Relaxed structures: Al0.75Ga0.25N/In0.1875Al0.8125N on Al0.5Ga0.5N(0001)

Each layer is strained to the substrate's lattice, and an alloy is one quasirandom cell.

Bulk Al0.75Ga0.25N, strained in its (0001) plane (12 Al, 4 Ga and 16 N atoms), relaxed in r2SCAN+rVV10:
32
Lattice="6.284 0 0 -3.142 5.4421 0 0 0 10.0257" pbc="T T T"
N -0.003 3.626 0.649
N 3.145 3.622 0.645
N 1.574 0.909 0.693
N 4.71 0.912 0.703
Al 0.001 1.816 1.248
Al -1.574 4.532 1.236
Al 1.573 4.53 1.232
Al 3.14 1.819 1.259
N 0.003 1.775 3.138
N -1.606 4.556 3.128
N 1.606 4.552 3.131
N 3.139 1.815 3.159
Al 1.571 0.905 3.741
Al 4.713 0.907 3.729
Ga -0.002 3.629 3.736
Al 3.144 3.628 3.733
N 4.714 0.943 5.629
N 3.178 3.612 5.626
N 1.571 0.903 5.652
N -0.034 3.611 5.683
Al 0.001 1.809 6.236
Al 3.142 1.816 6.222
Al -1.577 4.536 6.248
Ga 1.577 4.535 6.253
N -0.001 1.852 8.13
N 3.142 1.856 8.119
N -1.574 4.496 8.153
N 1.573 4.497 8.21
Ga 1.573 0.909 8.759
Ga 4.71 0.916 8.772
Al -0.007 3.626 8.765
Al 3.147 3.624 8.768

Bulk In0.1875Al0.8125N, strained in its (0001) plane (In0.1875Al0.8125N), relaxed in r2SCAN+rVV10:
{"group": "Cm", "cell": {"a": 10.884, "b": 6.284, "c": 10.336, "beta": 90.0}, "sites": [["Al", "2a", 0.1626, 0.5, 0.623], ["Al", "2a", 0.165, 0, 0.1305], ["Al", "2a", 0.1659, 0.5, 0.1297], ["Al", "2a", 0.3327, 0.5, 0.3768], ["Al", "2a", 0.3352, 0, 0.3704], ["Al", "4b", 0.082, 0.2526, 0.8832], ["Al", "4b", 0.0838, 0.2526, 0.3698], ["Al", "4b", 0.4178, 0.2512, 0.1342], ["Al", "4b", 0.4193, 0.2483, 0.6156], ["In", "2a", 0.1621, 0, 0.6198], ["In", "2a", 0.3339, 0.5, 0.8705], ["In", "2a", 0.3353, 0, 0.8758], ["N", "2a", 0.1542, 0, 0.9439], ["N", "2a", 0.1558, 0.5, 0.9466], ["N", "2a", 0.1647, 0.5, 0.4366], ["N", "2a", 0.1667, 0, 0.415], ["N", "2a", 0.3319, 0.5, 0.1917], ["N", "2a", 0.3333, 0, 0.1868], ["N", "2a", 0.3334, 0.5, 0.6628], ["N", "2a", 0.3462, 0, 0.6707], ["N", "4b", 0.0753, 0.2701, 0.6964], ["N", "4b", 0.0843, 0.2519, 0.1887], ["N", "4b", 0.4188, 0.2495, 0.4311], ["N", "4b", 0.4293, 0.2527, 0.9556]]}

A superlattice of the two layers (37 Al, 5 Ga, 6 In and 48 N atoms), relaxed in r2SCAN:
96
Lattice="6.284 0 0 -3.142 5.4421 0 0 0 30.5421" pbc="T T T"
N 0 3.644 0.625
N 1.575 0.877 0.653
N 4.709 0.877 0.657
N 3.142 3.62 0.842
Al 0.001 1.804 1.207
Al 3.141 1.779 1.275
Al -1.557 4.534 1.292
Al 1.557 4.533 1.296
N 0.003 1.769 3.11
N 3.14 1.792 3.167
N -1.592 4.556 3.161
N 1.593 4.553 3.169
Al 4.717 0.907 3.746
Al 3.146 3.618 3.723
Al 1.568 0.904 3.754
Ga -0.002 3.613 3.76
N 4.719 0.945 5.632
N 3.178 3.607 5.614
N 1.567 0.905 5.651
N -0.034 3.604 5.692
Al 0.002 1.806 6.248
Al 3.142 1.816 6.219
Al -1.58 4.534 6.242
Ga 1.581 4.533 6.248
N 0 1.849 8.127
N 3.141 1.855 8.105
N -1.575 4.499 8.135
N 1.573 4.499 8.195
Al -0.008 3.627 8.746
Al 3.148 3.624 8.747
Ga 1.575 0.909 8.754
Ga 4.707 0.917 8.765
N -0.004 3.629 10.639
N 3.145 3.624 10.634
N 1.575 0.913 10.706
N 4.708 0.915 10.713
Al 0 1.827 11.25
Al -1.575 4.526 11.23
Al 1.574 4.525 11.223
Al 3.141 1.833 11.271
N 0.001 1.793 13.131
N -1.608 4.542 13.105
N 1.607 4.541 13.102
N 3.141 1.836 13.167
Al 1.567 0.894 13.692
Al 4.717 0.894 13.689
Ga 0 3.646 13.745
Al 3.141 3.654 13.755
N 1.559 0.765 15.538
N 4.724 0.764 15.536
N 0 3.756 15.693
N 3.142 3.77 15.677
Al -1.559 4.557 16.302
Al 1.559 4.557 16.302
In -0.001 1.8 16.405
In 3.142 1.793 16.355
N -1.446 4.631 18.223
N 1.446 4.631 18.223
N 3.142 1.678 18.476
N 0 1.818 18.555
Al 1.58 0.886 19.039
Al 4.703 0.886 19.039
Al 0 3.677 18.961
In 3.142 3.681 18.992
N 1.574 0.889 20.941
N 4.71 0.889 20.941
N 0 3.653 20.882
N 3.142 3.631 21.106
Al 0 1.826 21.489
Al 3.142 1.798 21.556
Al -1.554 4.534 21.561
Al 1.555 4.534 21.561
N 0 1.833 23.397
N 3.142 1.817 23.449
N -1.559 4.528 23.427
N 1.559 4.528 23.427
Al 1.563 0.897 23.978
Al 4.721 0.897 23.978
Al 0 3.64 24.025
Al 3.142 3.65 24.015
N 1.553 0.769 25.821
N 4.732 0.769 25.82
N 0 3.75 25.913
N 3.142 3.767 25.941
In 3.143 1.794 26.625
Al -1.554 4.55 26.558
Al 1.554 4.55 26.558
In 0 1.811 26.686
N -1.443 4.618 28.486
N 1.443 4.618 28.486
N 3.143 1.673 28.743
N 0 1.813 28.83
Al 0 3.67 29.24
Al 1.582 0.876 29.3
Al 4.702 0.876 29.302
In 3.142 3.674 29.264

A superlattice of the two layers (38 Al, 6 Ga, 4 In and 48 N atoms), relaxed in r2SCAN:
96
Lattice="6.284 0 0 -3.142 5.4421 0 0 0 30.5421" pbc="T T T"
N 0.002 1.768 0.587
N 3.14 1.791 0.643
N -1.592 4.555 0.637
N 1.593 4.552 0.645
Al 1.568 0.902 1.24
Al 4.716 0.906 1.231
Ga -0.003 3.613 1.248
Al 3.145 3.617 1.209
N 4.718 0.942 3.131
N 3.178 3.604 3.112
N 1.567 0.901 3.15
N -0.034 3.601 3.19
Al 3.142 1.814 3.727
Al 0.001 1.804 3.755
Al -1.58 4.53 3.75
Ga 1.581 4.529 3.756
N 0 1.848 5.646
N 3.142 1.853 5.625
N -1.575 4.492 5.656
N 1.573 4.494 5.716
Ga 1.575 0.904 6.278
Ga 4.708 0.911 6.289
Al -0.007 3.625 6.282
Al 3.147 3.621 6.283
N 1.576 0.906 8.236
N 4.709 0.909 8.246
N -0.003 3.626 8.191
N 3.145 3.62 8.185
Al 0.002 1.815 8.791
Al 3.141 1.819 8.809
Al -1.575 4.529 8.789
Al 1.575 4.527 8.787
N 0.003 1.774 10.674
N 3.14 1.817 10.71
N 1.609 4.549 10.688
N -1.608 4.553 10.683
Al 1.567 0.908 11.289
Al 4.718 0.911 11.28
Ga -0.001 3.621 11.292
Al 3.146 3.625 11.307
N 1.563 0.912 13.192
N 4.725 0.953 13.173
N -0.032 3.599 13.236
N 3.179 3.609 13.217
Al 0.003 1.806 13.827
Al 3.143 1.791 13.784
Al -1.555 4.553 13.799
Ga 1.561 4.553 13.807
N 3.144 1.667 15.668
N -1.446 4.614 15.678
N 1.451 4.613 15.743
N 0.001 1.812 15.758
Al 1.584 0.905 16.351
Al 4.703 0.913 16.364
Al -0.006 3.639 16.352
In 3.154 3.619 16.383
N 1.576 0.914 18.283
N 4.706 0.918 18.29
N -0.006 3.636 18.271
N 3.142 3.633 18.496
Al -0.001 1.827 18.883
Al 3.14 1.807 18.948
Al -1.554 4.548 18.927
Al 1.55 4.548 18.92
N 0 1.834 20.796
N 3.14 1.822 20.846
N -1.559 4.542 20.809
N 1.556 4.541 20.805
Al 1.562 0.903 21.387
Al 4.719 0.902 21.384
Al -0.001 3.65 21.416
Al 3.14 3.661 21.403
N 1.553 0.776 23.236
N 4.73 0.775 23.234
N -0.001 3.756 23.319
N 3.141 3.776 23.345
In 3.142 1.806 24.046
Al -1.555 4.555 23.977
Al 1.554 4.555 23.977
In -0.001 1.819 24.107
N -1.446 4.617 25.919
N 1.444 4.618 25.919
N 3.142 1.675 26.175
N -0.001 1.814 26.263
Al 1.582 0.877 26.739
Al 4.701 0.876 26.741
Al -0.001 3.671 26.681
In 3.141 3.675 26.714
N 1.575 0.877 28.648
N 0 3.644 28.623
N 4.708 0.877 28.653
N 3.141 3.62 28.842
Al 0.001 1.804 29.213
Al 3.14 1.779 29.281
Al -1.557 4.535 29.299
Al 1.556 4.533 29.303
